Relaxed structures: R-3m Sb(0001) on Im-3m Ta(110)

6 cells of Sb(0001) on 12 of Ta(110), with [1-210] along [1-1-1]; the film is strained by −0.8% and −4.7% in the plane and +3.8% along its normal. The learned potential PET-MAD placed the film on the substrate, for up to three pairs of terminations. DFT then relaxed up to 6 Å on each side of the interface, with the rest of the substrate held and the rest of the film rigid, and the same atoms of each slab alone.

The interface (Sb48Ta60), relaxed in r2SCAN+rVV10:
108
Lattice="-8.5581 0 0 -1.9018 -10.7582 0 0 0 38.4" pbc="T T F"
Ta -8.557 -8.071 6.786
Ta -5.705 -8.071 6.786
Ta -2.852 -8.071 6.786
Ta -9.508 -5.382 6.786
Ta -6.656 -5.382 6.786
Ta -3.803 -5.382 6.786
Ta -7.607 -2.692 6.786
Ta -4.754 -2.692 6.786
Ta -1.901 -2.692 6.786
Ta -8.557 -0.003 6.786
Ta -5.705 -0.003 6.786
Ta -2.852 -0.003 6.786
Ta -9.509 -9.414 8.992
Ta -6.656 -9.414 8.992
Ta -3.803 -9.414 8.992
Ta -7.607 -6.725 8.992
Ta -4.754 -6.725 8.992
Ta -1.902 -6.725 8.992
Ta -8.558 -4.035 8.992
Ta -5.705 -4.035 8.992
Ta -2.852 -4.035 8.992
Ta -6.656 -1.346 8.992
Ta -3.803 -1.346 8.992
Ta -0.951 -1.346 8.992
Ta -8.558 -8.069 11.356
Ta -5.705 -8.069 11.356
Ta -2.853 -8.069 11.356
Ta -6.656 -5.379 11.356
Ta -3.804 -5.379 11.356
Ta -0.951 -5.379 11.356
Ta -7.607 -2.69 11.356
Ta -4.755 -2.69 11.356
Ta -1.902 -2.69 11.356
Ta -5.705 0 11.356
Ta -2.853 0 11.356
Ta 0 0 11.356
Ta -9.487 -9.399 13.565
Ta -6.656 -9.424 13.601
Ta -6.659 -1.367 13.638
Ta -0.955 -1.364 13.619
Ta -3.8 -9.415 13.657
Ta -7.572 -6.7 13.658
Ta -4.739 -6.717 13.672
Ta -1.89 -6.706 13.68
Ta -8.551 -4.044 13.687
Ta -5.691 -4.043 13.705
Ta -2.843 -4.03 13.693
Ta -3.804 -1.367 13.685
Ta -10.414 -10.731 15.765
Ta -8.576 -8.096 15.829
Ta -5.769 -8.158 15.87
Ta -1.836 -2.6 15.942
Ta -5.698 -0.004 15.893
Ta -4.737 -10.757 15.991
Ta -2.84 -8.056 15.978
Ta -6.639 -5.434 16.025
Ta -3.813 -5.386 15.986
Ta -9.5 -5.343 16.006
Ta -7.574 -2.669 15.953
Ta -4.72 -2.698 16.101
Sb -4.702 -7.107 18.184
Sb -2.716 -3.929 18.212
Sb -0.717 -0.341 18.345
Sb -8.986 -7.317 18.433
Sb -6.85 -3.749 18.442
Sb -4.753 -0.228 18.474
Sb -8.884 -9.826 20.079
Sb -4.553 -9.719 20.052
Sb -6.811 -6.196 20.102
Sb -2.523 -6.225 20.116
Sb -0.512 -2.676 20.06
Sb -4.696 -2.646 20.075
Sb -6.931 -1.506 22.138
Sb -6.779 -8.684 22.183
Sb -2.445 -8.65 22.221
Sb -8.967 -5.095 22.197
Sb -2.606 -1.424 22.184
Sb -4.682 -5.073 22.272
Sb -8.871 -7.49 23.837
Sb -4.592 -7.49 23.837
Sb -6.811 -3.904 23.837
Sb -2.532 -3.904 23.837
Sb -4.75 -0.318 23.837
Sb -0.471 -0.318 23.837
Sb -8.828 -9.859 26.185
Sb -4.549 -9.859 26.185
Sb -6.768 -6.273 26.185
Sb -2.489 -6.273 26.185
Sb -8.987 -2.687 26.185
Sb -4.707 -2.687 26.185
Sb -6.697 -8.694 27.738
Sb -2.418 -8.694 27.738
Sb -8.916 -5.107 27.738
Sb -4.637 -5.107 27.738
Sb -6.855 -1.521 27.738
Sb -2.576 -1.521 27.738
Sb -8.825 -7.544 30.149
Sb -4.546 -7.544 30.149
Sb -6.765 -3.958 30.149
Sb -2.486 -3.958 30.149
Sb -4.704 -0.372 30.149
Sb -0.425 -0.372 30.149
Sb -8.755 -9.964 31.709
Sb -4.476 -9.964 31.709
Sb -6.695 -6.378 31.709
Sb -2.416 -6.378 31.709
Sb -8.914 -2.792 31.709
Sb -4.635 -2.792 31.709

The strained slab of R-3m Sb(0001) alone (Sb48), relaxed in r2SCAN+rVV10:
48
Lattice="-8.5581 0 0 -1.9018 -10.7582 0 0 0 26.88" pbc="T T F"
Sb -8.921 -7.378 6.746
Sb -4.641 -7.377 6.745
Sb -6.86 -3.79 6.744
Sb -2.582 -3.792 6.744
Sb -4.8 -0.204 6.743
Sb -0.52 -0.205 6.743
Sb -8.85 -9.795 8.305
Sb -4.572 -9.795 8.304
Sb -6.789 -6.208 8.304
Sb -2.51 -6.207 8.304
Sb -9.008 -2.621 8.304
Sb -4.73 -2.621 8.303
Sb -6.699 -8.649 10.716
Sb -2.42 -8.649 10.716
Sb -8.918 -5.063 10.716
Sb -4.639 -5.063 10.716
Sb -6.858 -1.478 10.716
Sb -2.579 -1.478 10.715
Sb -8.848 -7.485 12.266
Sb -4.569 -7.485 12.266
Sb -6.788 -3.899 12.266
Sb -2.509 -3.899 12.266
Sb -4.727 -0.313 12.266
Sb -0.448 -0.313 12.266
Sb -8.805 -9.854 14.613
Sb -4.526 -9.854 14.613
Sb -6.745 -6.268 14.613
Sb -2.466 -6.268 14.613
Sb -8.963 -2.682 14.613
Sb -4.684 -2.682 14.613
Sb -6.674 -8.689 16.166
Sb -2.395 -8.689 16.166
Sb -8.892 -5.103 16.166
Sb -4.613 -5.103 16.166
Sb -6.832 -1.517 16.166
Sb -2.553 -1.517 16.166
Sb -8.802 -7.54 18.577
Sb -4.523 -7.54 18.577
Sb -6.741 -3.954 18.577
Sb -2.462 -3.954 18.577
Sb -4.681 -0.367 18.577
Sb -0.402 -0.367 18.577
Sb -8.732 -9.96 20.137
Sb -4.453 -9.96 20.137
Sb -6.672 -6.373 20.137
Sb -2.393 -6.373 20.137
Sb -8.89 -2.787 20.137
Sb -4.611 -2.787 20.137
